Relaxed structures: Fm-3m Pt(111) on Fddd InOF(011)

14 cells of Pt(111) on 2 of InOF(011), with [2-31] along [100]; the film is strained by +3.7% and −4.3% in the plane and +0.4% along its normal. The learned potential PET-MAD placed the film on the substrate, for up to three pairs of terminations. DFT then relaxed up to 6 Å on each side of the interface, with the rest of the substrate held and the rest of the film rigid, and the same atoms of each slab alone.

The interface (F48In48O48Pt84), relaxed in r2SCAN+rVV10:
228
Lattice="0 7.0449 0 -13.2214 0 0 0 0 46.08" pbc="T T F"
F -8.852 3.369 7.066
F -2.242 3.369 7.066
O -9.433 6.985 7.721
O -2.822 6.985 7.721
O -12.768 5.308 7.762
O -6.157 5.308 7.762
F -6.726 1.102 7.997
F -0.115 1.102 7.997
In -8.294 5.231 8.148
In -1.683 5.231 8.148
In -11.5 6.915 8.236
In -4.889 6.915 8.236
In -8.747 1.783 8.591
In -2.136 1.783 8.591
In -12.109 3.582 8.81
In -5.498 3.582 8.81
F -10.294 4.697 8.835
F -3.684 4.697 8.835
O -10.94 1.841 9
O -4.329 1.841 9
O -7.59 3.491 9.267
O -0.979 3.491 9.267
F -7.985 6.237 10.018
F -1.374 6.237 10.018
F -11.603 6.456 10.272
F -4.992 6.456 10.272
O -8.819 1.729 10.87
O -2.208 1.729 10.87
O -12.023 3.531 10.973
O -5.412 3.531 10.973
In -10.911 1.734 11.336
In -4.3 1.734 11.336
In -7.591 3.465 11.4
In -0.981 3.465 11.4
F -12.905 1.062 11.707
F -6.295 1.062 11.707
F -9.456 4.471 11.691
F -2.846 4.471 11.691
In -8.13 7.03 11.986
In -1.519 7.03 11.986
In -11.405 5.255 12.051
In -4.795 5.255 12.051
O -10.264 0 12.432
O -3.653 0 12.432
O -6.958 5.284 12.432
O -0.348 5.284 12.432
F -10.837 2.642 13.319
F -7.531 2.642 13.319
F -4.226 2.642 13.319
F -0.921 2.642 13.319
O -8.104 0 14.205
O -1.494 0 14.205
O -11.41 5.284 14.205
O -4.799 5.284 14.205
In -10.25 0 14.616
In -3.639 0 14.616
In -6.944 5.284 14.616
In -0.334 5.284 14.616
F -12.168 0.881 14.94
F -5.557 0.881 14.94
F -8.862 4.403 14.94
F -2.252 4.403 14.94
In -7.475 1.761 15.263
In -0.865 1.761 15.263
In -10.781 3.522 15.263
In -4.17 3.522 15.263
O -9.62 1.761 15.674
O -3.01 1.761 15.674
O -12.926 3.522 15.674
O -6.315 3.522 15.674
F -10.193 6.164 16.561
F -6.888 6.164 16.561
F -3.583 6.164 16.561
F -0.277 6.164 16.561
O -7.461 1.761 17.447
O -0.85 1.761 17.447
O -10.766 3.522 17.447
O -4.156 3.522 17.447
In -9.606 1.761 17.858
In -2.995 1.761 17.858
In -12.912 3.522 17.858
In -6.301 3.522 17.858
F -11.524 0.881 18.182
F -4.914 0.881 18.182
F -8.219 4.403 18.182
F -1.608 4.403 18.182
In -6.832 0 18.505
In -0.221 0 18.505
In -10.137 5.284 18.505
In -3.527 5.284 18.505
O -8.977 0 18.916
O -2.366 0 18.916
O -12.282 5.284 18.916
O -5.672 5.284 18.916
F -12.855 2.642 19.803
F -9.55 2.642 19.803
F -6.245 2.642 19.803
F -2.939 2.642 19.803
O -10.162 5.297 20.704
O -3.549 5.287 20.716
O -6.778 7.044 20.684
O -0.21 7.031 20.653
In -12.324 5.237 21.108
In -5.677 5.264 21.143
In -8.93 7.002 21.092
In -2.34 7.017 21.091
F -10.78 1.003 21.363
F -4.165 1.047 21.395
F -1.091 4.527 21.427
F -7.665 4.564 21.455
In -9.519 3.499 21.685
In -2.967 3.464 21.733
In -12.758 1.681 21.752
In -6.139 1.736 21.777
O -8.282 1.769 22.058
O -1.675 1.774 22.115
O -11.679 3.486 22.139
O -5.108 3.537 22.269
F -12.126 6.474 22.862
F -5.37 6.385 22.961
F -8.886 6.412 23.175
F -2.287 6.438 23.168
O -9.438 3.494 23.793
O -2.936 3.482 23.871
O -12.849 1.72 24.002
O -6.237 1.687 23.987
F -0.188 4.632 24.106
In -8.426 1.592 24.178
In -1.77 1.59 24.257
In -11.612 3.419 24.307
In -5 3.386 24.604
F -6.663 4.884 24.551
F -3.73 1.128 24.824
F -10.454 1.272 24.776
In -2.085 5.112 24.878
In -8.831 5.122 25.02
In -12.151 6.924 24.973
In -5.641 6.942 25.021
O -10.966 5.221 25.113
O -4.12 5.46 25.437
O -8.006 0 25.532
O -1.058 6.871 25.486
F -7.885 2.98 25.707
F -1.251 3.053 25.754
Pt -4.862 3.116 27.382
Pt -3.942 5.637 27.531
Pt -8.523 0.19 27.568
Pt -5.698 0.632 27.63
Pt -0.963 6.197 27.557
Pt -2.966 1.136 27.743
Pt -10.426 2.209 27.717
Pt -2.137 3.66 27.703
Pt -12.19 4.208 27.709
Pt -9.453 4.741 27.722
Pt -6.677 5.175 27.72
Pt -11.4 6.746 27.66
Pt -13.199 1.715 27.779
Pt -7.556 2.654 27.775
Pt -0.647 4.718 29.805
Pt -10.001 0.649 29.899
Pt -3.471 4.16 29.872
Pt -5.318 6.201 29.94
Pt -2.547 6.676 29.912
Pt -12.9 0.157 29.987
Pt -7.232 1.167 29.961
Pt -4.416 1.68 29.953
Pt -1.573 2.155 29.972
Pt -11.944 2.686 30.021
Pt -9.128 3.19 30.01
Pt -6.261 3.666 29.967
Pt -11.006 5.214 29.995
Pt -8.142 5.683 29.978
Pt -4.054 0.118 32.214
Pt -1.252 0.637 32.211
Pt -11.619 1.119 32.21
Pt -8.784 1.629 32.222
Pt -5.947 2.135 32.198
Pt -3.127 2.654 32.198
Pt -0.309 3.158 32.175
Pt -10.687 3.652 32.224
Pt -7.845 4.156 32.234
Pt -4.986 4.647 32.161
Pt -2.167 5.16 32.154
Pt -12.601 5.651 32.192
Pt -9.737 6.175 32.183
Pt -6.879 6.666 32.193
Pt -8.484 0.085 34.439
Pt -5.651 0.588 34.439
Pt -2.818 1.091 34.439
Pt -13.206 1.595 34.439
Pt -10.373 2.098 34.439
Pt -7.54 2.601 34.439
Pt -4.706 3.104 34.439
Pt -1.873 3.607 34.439
Pt -12.261 4.111 34.439
Pt -9.428 4.614 34.439
Pt -6.595 5.117 34.439
Pt -3.762 5.62 34.439
Pt -0.929 6.123 34.439
Pt -11.317 6.627 34.439
Pt -12.879 0.039 36.692
Pt -10.046 0.542 36.692
Pt -7.213 1.045 36.692
Pt -4.38 1.549 36.692
Pt -1.547 2.052 36.692
Pt -11.935 2.555 36.692
Pt -9.102 3.058 36.692
Pt -6.269 3.561 36.692
Pt -3.436 4.065 36.692
Pt -0.602 4.568 36.692
Pt -10.991 5.071 36.692
Pt -8.157 5.574 36.692
Pt -5.324 6.077 36.692
Pt -2.491 6.581 36.692
Pt -1.224 0.492 38.981
Pt -11.612 0.995 38.981
Pt -8.779 1.498 38.981
Pt -5.946 2.002 38.981
Pt -3.113 2.505 38.981
Pt -0.28 3.008 38.981
Pt -10.668 3.511 38.981
Pt -7.835 4.014 38.981
Pt -5.001 4.518 38.981
Pt -2.168 5.021 38.981
Pt -12.556 5.524 38.981
Pt -9.723 6.027 38.981
Pt -6.89 6.53 38.981
Pt -4.057 7.034 38.981

The strained slab of Fm-3m Pt(111) alone (Pt84), relaxed in r2SCAN+rVV10:
84
Lattice="0 7.0449 0 -13.2214 0 0 0 0 25.6" pbc="T T F"
Pt -8.471 0.223 7.189
Pt -5.638 0.726 7.189
Pt -2.805 1.229 7.189
Pt -13.193 1.732 7.189
Pt -10.36 2.236 7.189
Pt -7.526 2.739 7.189
Pt -4.694 3.242 7.189
Pt -1.86 3.745 7.19
Pt -12.248 4.248 7.189
Pt -9.416 4.752 7.189
Pt -6.583 5.255 7.189
Pt -3.749 5.758 7.189
Pt -0.916 6.261 7.189
Pt -11.304 6.764 7.189
Pt -12.854 0.158 9.464
Pt -10.021 0.661 9.465
Pt -7.187 1.164 9.464
Pt -4.354 1.667 9.464
Pt -1.521 2.171 9.464
Pt -11.909 2.674 9.464
Pt -9.076 3.177 9.464
Pt -6.243 3.68 9.465
Pt -3.41 4.184 9.464
Pt -0.577 4.687 9.464
Pt -10.965 5.19 9.464
Pt -8.132 5.693 9.464
Pt -5.299 6.196 9.464
Pt -2.465 6.699 9.464
Pt -4.028 0.104 11.695
Pt -1.195 0.607 11.695
Pt -11.583 1.11 11.696
Pt -8.75 1.613 11.695
Pt -5.917 2.116 11.695
Pt -3.084 2.62 11.695
Pt -0.251 3.123 11.696
Pt -10.639 3.626 11.696
Pt -7.806 4.129 11.695
Pt -4.973 4.633 11.695
Pt -2.139 5.136 11.695
Pt -12.528 5.639 11.695
Pt -9.694 6.142 11.695
Pt -6.861 6.645 11.695
Pt -8.44 0.056 13.926
Pt -5.607 0.559 13.926
Pt -2.773 1.062 13.926
Pt -13.162 1.565 13.926
Pt -10.329 2.068 13.926
Pt -7.495 2.572 13.926
Pt -4.662 3.075 13.926
Pt -1.829 3.578 13.926
Pt -12.217 4.081 13.926
Pt -9.384 4.585 13.926
Pt -6.551 5.088 13.926
Pt -3.718 5.591 13.926
Pt -0.885 6.094 13.926
Pt -11.273 6.597 13.926
Pt -12.835 0.01 16.179
Pt -10.002 0.513 16.179
Pt -7.169 1.016 16.179
Pt -4.336 1.519 16.179
Pt -1.503 2.022 16.179
Pt -11.891 2.526 16.179
Pt -9.058 3.029 16.179
Pt -6.224 3.532 16.179
Pt -3.391 4.035 16.179
Pt -0.558 4.538 16.179
Pt -10.946 5.042 16.179
Pt -8.113 5.545 16.179
Pt -5.28 6.048 16.179
Pt -2.447 6.551 16.179
Pt -1.18 0.463 18.468
Pt -11.568 0.966 18.468
Pt -8.735 1.469 18.468
Pt -5.902 1.972 18.468
Pt -3.068 2.475 18.468
Pt -0.235 2.979 18.468
Pt -10.624 3.482 18.468
Pt -7.79 3.985 18.468
Pt -4.957 4.488 18.468
Pt -2.124 4.992 18.468
Pt -12.512 5.495 18.468
Pt -9.679 5.998 18.468
Pt -6.846 6.501 18.468
Pt -4.013 7.004 18.468
